Relaxed structures from a DFT study of BaTiO3 (P4mm); tetragonal perovskite structure, in shear on (001) along [010]

They can include metastable forms, forms that only their symmetry keeps from distorting, and reference structures, such as a clean host or a free molecule. Many lattices were held, and may come from another functional.

The crystal (BaTiO3), relaxed in r2SCAN with its shear strain held at 1.4% and its other strains free:
{"group": "Pm", "cell": {"a": 4.057, "b": 3.961, "c": 4.06, "beta": 90.81}, "sites": [["Ba", "1a", 0.9905, 0, 0.9961], ["O", "1a", 0.5095, 0, 0.4769], ["O", "1b", 0.0197, 0.5, 0.4806], ["O", "1b", 0.5058, 0.5, 0.9664], ["Ti", "1b", 0.4746, 0.5, 0.5121]]}

The crystal (BaTiO3), relaxed in r2SCAN with its shear strain held at 3.5% and its other strains free:
{"group": "Pm", "cell": {"a": 4.058, "b": 3.956, "c": 4.078, "beta": 92.03}, "sites": [["Ba", "1a", 0.9899, 0, 0.9975], ["O", "1a", 0.5102, 0, 0.4761], ["O", "1b", 0.0195, 0.5, 0.4791], ["O", "1b", 0.5066, 0.5, 0.965], ["Ti", "1b", 0.4738, 0.5, 0.5144]]}

The crystal (BaTiO3), relaxed in r2SCAN with its shear strain held at 2.45% and its other strains free:
{"group": "Pm", "cell": {"a": 4.057, "b": 3.959, "c": 4.068, "beta": 91.42}, "sites": [["Ba", "1a", 0.9903, 0, 0.9967], ["O", "1a", 0.5098, 0, 0.4765], ["O", "1b", 0.0196, 0.5, 0.4799], ["O", "1b", 0.5062, 0.5, 0.9658], ["Ti", "1b", 0.4742, 0.5, 0.5131]]}

The crystal (BaTiO3), relaxed in r2SCAN with its shear strain held at 1.92% and its other strains free:
{"group": "Pm", "cell": {"a": 4.057, "b": 3.96, "c": 4.062, "beta": 91.12}, "sites": [["Ba", "1a", 0.9904, 0, 0.9963], ["O", "1a", 0.5096, 0, 0.4767], ["O", "1b", 0.0196, 0.5, 0.4803], ["O", "1b", 0.506, 0.5, 0.9662], ["Ti", "1b", 0.4744, 0.5, 0.5125]]}

The crystal (BaTiO3), relaxed in r2SCAN with its shear strain held at 7% and its other strains free:
{"group": "Pm", "cell": {"a": 4.047, "b": 3.945, "c": 4.145, "beta": 93.99}, "sites": [["Ba", "1a", 0.9896, 0, 0.0017], ["O", "1a", 0.5114, 0, 0.4745], ["O", "1b", 0.0176, 0.5, 0.4759], ["O", "1b", 0.508, 0.5, 0.9596], ["Ti", "1b", 0.4735, 0.5, 0.5203]]}

The crystal (BaTiO3), relaxed in r2SCAN with its shear strain held at 10.5% and its other strains free:
{"group": "Pm", "cell": {"a": 4.022, "b": 3.926, "c": 4.263, "beta": 95.82}, "sites": [["Ba", "1a", 0.9892, 0, 0.0083], ["O", "1a", 0.5133, 0, 0.4732], ["O", "1b", 0.0144, 0.5, 0.4719], ["O", "1b", 0.5095, 0.5, 0.951], ["Ti", "1b", 0.4737, 0.5, 0.5276]]}

The crystal (BaTiO3), relaxed in r2SCAN with its shear strain held at 12.25% and its other strains free:
{"group": "Pm", "cell": {"a": 3.996, "b": 3.917, "c": 4.355, "beta": 96.65}, "sites": [["Ba", "1a", 0.9889, 0, 0.0142], ["O", "1a", 0.5145, 0, 0.4728], ["O", "1b", 0.012, 0.5, 0.4683], ["O", "1b", 0.5102, 0.5, 0.9448], ["Ti", "1b", 0.4743, 0.5, 0.532]]}

The crystal (BaTiO3), relaxed in r2SCAN with its shear strain held at 13.13% and its other strains free:
{"group": "Pm", "cell": {"a": 3.98, "b": 3.912, "c": 4.412, "beta": 97.04}, "sites": [["Ba", "1a", 0.9886, 0, 0.0182], ["O", "1a", 0.5153, 0, 0.4728], ["O", "1b", 0.0107, 0.5, 0.4657], ["O", "1b", 0.5104, 0.5, 0.941], ["Ti", "1b", 0.4749, 0.5, 0.5342]]}

The crystal (BaTiO3), relaxed in r2SCAN with its shear strain held at 17.5% and its other strains free:
{"group": "Pm", "cell": {"a": 3.853, "b": 3.888, "c": 4.817, "beta": 98.61}, "sites": [["Ba", "1a", 0.0144, 0, 0.9507], ["O", "1a", 0.4783, 0, 0.5233], ["O", "1b", 0.4922, 0.5, 0.0836], ["O", "1b", 0.9961, 0.5, 0.5563], ["Ti", "1b", 0.5189, 0.5, 0.454]]}

The crystal (BaTiO3), relaxed in r2SCAN with its shear strain held at 15.75% and its other strains free:
{"group": "Pm", "cell": {"a": 3.915, "b": 3.896, "c": 4.629, "beta": 98.06}, "sites": [["Ba", "1a", 0.9875, 0, 0.0344], ["O", "1a", 0.5184, 0, 0.4741], ["O", "1b", 0.0064, 0.5, 0.4547], ["O", "1b", 0.51, 0.5, 0.9274], ["Ti", "1b", 0.4778, 0.5, 0.5413]]}

The crystal (BaTiO3), relaxed in r2SCAN with its shear strain held at 14% and its other strains free:
{"group": "Pm", "cell": {"a": 3.962, "b": 3.907, "c": 4.473, "beta": 97.41}, "sites": [["Ba", "1a", 0.9884, 0, 0.0225], ["O", "1a", 0.5162, 0, 0.4731], ["O", "1b", 0.0093, 0.5, 0.4629], ["O", "1b", 0.5105, 0.5, 0.937], ["Ti", "1b", 0.4755, 0.5, 0.5365]]}

The crystal (BaTiO3), relaxed in PBEsol with its shear strain held at 1.4% and its other strains free:
{"group": "Pm", "cell": {"a": 4.012, "b": 3.948, "c": 4.013, "beta": 90.81}, "sites": [["Ba", "1a", 0.9918, 0, 0.9947], ["O", "1a", 0.5084, 0, 0.4779], ["O", "1b", 0.015, 0.5, 0.4802], ["O", "1b", 0.5061, 0.5, 0.9711], ["Ti", "1b", 0.4786, 0.5, 0.508]]}

The crystal (BaTiO3), relaxed in PBEsol with its shear strain held at 3.5% and its other strains free:
{"group": "Pm", "cell": {"a": 4.013, "b": 3.944, "c": 4.03, "beta": 92.01}, "sites": [["Ba", "1a", 0.991, 0, 0.9963], ["O", "1a", 0.5095, 0, 0.4769], ["O", "1b", 0.015, 0.5, 0.4788], ["O", "1b", 0.5067, 0.5, 0.9696], ["Ti", "1b", 0.4777, 0.5, 0.5105]]}

The crystal (BaTiO3), relaxed in PBEsol with its shear strain held at 2.45% and its other strains free:
{"group": "Pm", "cell": {"a": 4.012, "b": 3.946, "c": 4.021, "beta": 91.41}, "sites": [["Ba", "1a", 0.9915, 0, 0.9954], ["O", "1a", 0.5089, 0, 0.4774], ["O", "1b", 0.015, 0.5, 0.4795], ["O", "1b", 0.5064, 0.5, 0.9705], ["Ti", "1b", 0.4782, 0.5, 0.5091]]}

The crystal (BaTiO3), relaxed in PBEsol with its shear strain held at 1.92% and its other strains free:
{"group": "Pm", "cell": {"a": 4.011, "b": 3.948, "c": 4.016, "beta": 91.11}, "sites": [["Ba", "1a", 0.9917, 0, 0.995], ["O", "1a", 0.5085, 0, 0.4777], ["O", "1b", 0.015, 0.5, 0.4798], ["O", "1b", 0.5063, 0.5, 0.971], ["Ti", "1b", 0.4785, 0.5, 0.5085]]}

The crystal (BaTiO3), relaxed in PBEsol with its shear strain held at 7% and its other strains free:
{"group": "Pm", "cell": {"a": 4.008, "b": 3.935, "c": 4.083, "beta": 93.98}, "sites": [["Ba", "1a", 0.9901, 0, 0], ["O", "1a", 0.511, 0, 0.475], ["O", "1b", 0.0142, 0.5, 0.4757], ["O", "1b", 0.5081, 0.5, 0.9653], ["Ti", "1b", 0.4766, 0.5, 0.516]]}

The crystal (BaTiO3), relaxed in PBEsol with its shear strain held at 10.5% and its other strains free:
{"group": "Pm", "cell": {"a": 3.989, "b": 3.919, "c": 4.184, "beta": 95.83}, "sites": [["Ba", "1a", 0.9892, 0, 0.0064], ["O", "1a", 0.5132, 0, 0.4732], ["O", "1b", 0.0116, 0.5, 0.4715], ["O", "1b", 0.5095, 0.5, 0.9573], ["Ti", "1b", 0.4765, 0.5, 0.5236]]}

The crystal (BaTiO3), relaxed in PBEsol with its shear strain held at 17.5% and its other strains free:
{"group": "Pm", "cell": {"a": 3.835, "b": 3.877, "c": 4.725, "beta": 98.62}, "sites": [["Ba", "1a", 0.0165, 0, 0.9516], ["O", "1a", 0.4768, 0, 0.5246], ["O", "1b", 0.4925, 0.5, 0.0784], ["O", "1b", 0.9971, 0.5, 0.5576], ["Ti", "1b", 0.5171, 0.5, 0.4558]]}

The crystal (BaTiO3), relaxed in PBEsol with its shear strain held at 12.25% and its other strains free:
{"group": "Pm", "cell": {"a": 3.973, "b": 3.909, "c": 4.261, "beta": 96.68}, "sites": [["Ba", "1a", 0.9884, 0, 0.0117], ["O", "1a", 0.5148, 0, 0.4725], ["O", "1b", 0.0101, 0.5, 0.4683], ["O", "1b", 0.5102, 0.5, 0.9516], ["Ti", "1b", 0.4764, 0.5, 0.5279]]}

The crystal (BaTiO3), relaxed in PBEsol with its shear strain held at 15.75% and its other strains free:
{"group": "Pm", "cell": {"a": 3.901, "b": 3.888, "c": 4.515, "beta": 98.11}, "sites": [["Ba", "1a", 0.9863, 0, 0.0312], ["O", "1a", 0.5191, 0, 0.4731], ["O", "1b", 0.0051, 0.5, 0.4552], ["O", "1b", 0.5102, 0.5, 0.9345], ["Ti", "1b", 0.4793, 0.5, 0.5381]]}

The crystal (BaTiO3), relaxed in PBEsol with its shear strain held at 14% and its other strains free:
{"group": "Pm", "cell": {"a": 3.946, "b": 3.898, "c": 4.367, "beta": 97.45}, "sites": [["Ba", "1a", 0.9874, 0, 0.0195], ["O", "1a", 0.5168, 0, 0.4722], ["O", "1b", 0.0079, 0.5, 0.4634], ["O", "1b", 0.5107, 0.5, 0.9442], ["Ti", "1b", 0.4772, 0.5, 0.5327]]}

The crystal (BaTiO3), relaxed in RPBE with the lattice free:
{"group": "P4mm", "cell": {"a": 3.987, "c": 4.439}, "sites": [["Ba", "1a", 0, 0, 0.9765], ["O", "1b", 0.5, 0.5, 0.0634], ["O", "2c", 0, 0.5, 0.531], ["Ti", "1b", 0.5, 0.5, 0.4662]]}

The crystal (BaTiO3), relaxed in RPBE with its shear strain held at 1.4% and its other strains free:
{"group": "Pm", "cell": {"a": 4.215, "b": 3.964, "c": 4.223, "beta": 90.84}, "sites": [["Ba", "1a", 0.9954, 0, 0.0188], ["O", "1a", 0.5308, 0, 0.4825], ["O", "1b", 0.0454, 0.5, 0.4946], ["O", "1b", 0.5188, 0.5, 0.9677], ["Ti", "1b", 0.4776, 0.5, 0.5364]]}

The crystal (BaTiO3), relaxed in RPBE with its shear strain held at 0.7% and its other strains free:
{"group": "Pm", "cell": {"a": 4.21, "b": 3.969, "c": 4.212, "beta": 90.42}, "sites": [["Ba", "1a", 0.9825, 0, 0.0043], ["O", "1a", 0.5167, 0, 0.4692], ["O", "1b", 0.0316, 0.5, 0.4818], ["O", "1b", 0.5047, 0.5, 0.9547], ["Ti", "1b", 0.4645, 0.5, 0.5221]]}

The crystal (BaTiO3), relaxed in RPBE with its shear strain held at 0.35% and its other strains free:
{"group": "Pm", "cell": {"a": 4.207, "b": 3.97, "c": 4.212, "beta": 90.21}, "sites": [["Ba", "1a", 0.983, 0, 0.0041], ["O", "1a", 0.5165, 0, 0.4693], ["O", "1b", 0.0313, 0.5, 0.482], ["O", "1b", 0.5043, 0.5, 0.9546], ["Ti", "1b", 0.4649, 0.5, 0.522]]}
